Relaxed structures from a DFT study of a free-standing (001) film of 6 cation layers cut from polar orthorhombic (Pca21) HfO2; polar axis c, with 1 × (NH2⁻ added on the positive face and H⁺ added on the negative face) per 26 Å² cell

They can include metastable forms, forms that only their symmetry keeps from distorting, and reference structures, such as a clean host or a free molecule. Many lattices were held, and may come from another functional. Learned potentials proposed many of the starting structures, and made any amorphous part.

A film (3 H, 12 Hf, 1 N and 24 O atoms), relaxed in r2SCAN+rVV10:
40
Lattice="5.0147 0 0 0 5.2247 0 0 0 30.6" pbc="T T F"
H 2.715 0.946 6.99
H 1.501 1.96 7.448
N 2.233 1.34 7.796
O 0.338 3.328 8.592
O 4.4 0.549 9.095
Hf 3.729 2.378 9.255
Hf 1.177 5.071 9.26
O 2.671 3.896 10.23
O 2.173 1.308 10.436
O 4.514 2.075 11.206
O 0.438 4.608 11.205
Hf 3.642 0.202 11.613
Hf 1.346 2.793 11.703
O 2.75 3.973 12.846
O 2.293 1.352 12.921
O 4.611 0.64 13.544
O 0.444 3.246 13.606
Hf 3.694 2.424 14.158
Hf 1.347 5.052 14.157
O 2.301 1.245 15.421
O 2.741 3.861 15.389
O 4.637 1.948 16.037
O 0.406 4.568 16.049
Hf 3.671 0.171 16.661
Hf 1.371 2.789 16.658
O 2.302 1.377 17.946
O 2.726 3.985 17.91
O 4.625 0.668 18.536
O 0.395 3.283 18.536
Hf 3.73 2.418 19.214
Hf 1.326 5.059 19.16
O 2.702 3.875 20.357
O 2.277 1.239 20.452
O 4.658 1.934 21.135
O 0.311 4.532 21.087
Hf 3.528 0.105 21.693
Hf 1.472 2.841 21.652
O 2.584 4.05 22.855
O 2.42 1.485 22.996
H 2.841 2.099 23.61

A film (3 H, 12 Hf, 1 N and 24 O atoms), relaxed in r2SCAN+rVV10:
40
Lattice="5.0147 0 0 0 5.2247 0 0 0 30.5" pbc="T T F"
H 2.716 0.95 6.979
H 1.501 1.964 7.433
N 2.233 1.345 7.784
O 0.338 3.333 8.578
O 4.401 0.556 9.077
Hf 3.729 2.384 9.242
Hf 1.177 5.076 9.247
O 2.67 3.901 10.219
O 2.173 1.313 10.424
O 4.514 2.077 11.192
O 0.435 4.612 11.191
Hf 3.639 0.206 11.602
Hf 1.345 2.799 11.691
O 2.748 3.978 12.836
O 2.291 1.357 12.909
O 4.61 0.646 13.531
O 0.442 3.25 13.594
Hf 3.691 2.429 14.147
Hf 1.345 5.057 14.146
O 2.301 1.249 15.408
O 2.74 3.866 15.381
O 4.635 1.951 16.027
O 0.404 4.574 16.039
Hf 1.367 2.793 16.647
Hf 3.668 0.176 16.653
O 2.3 1.38 17.928
O 2.726 3.987 17.904
O 4.621 0.673 18.538
O 0.391 3.287 18.52
Hf 3.718 2.43 19.198
Hf 1.321 5.058 19.156
O 2.281 1.262 20.422
O 2.702 3.876 20.357
O 0.314 4.526 21.069
O 4.644 1.945 21.159
Hf 3.53 0.127 21.649
Hf 1.477 2.852 21.689
O 2.544 4.115 22.845
O 2.336 1.439 22.999
H 1.939 0.73 23.521
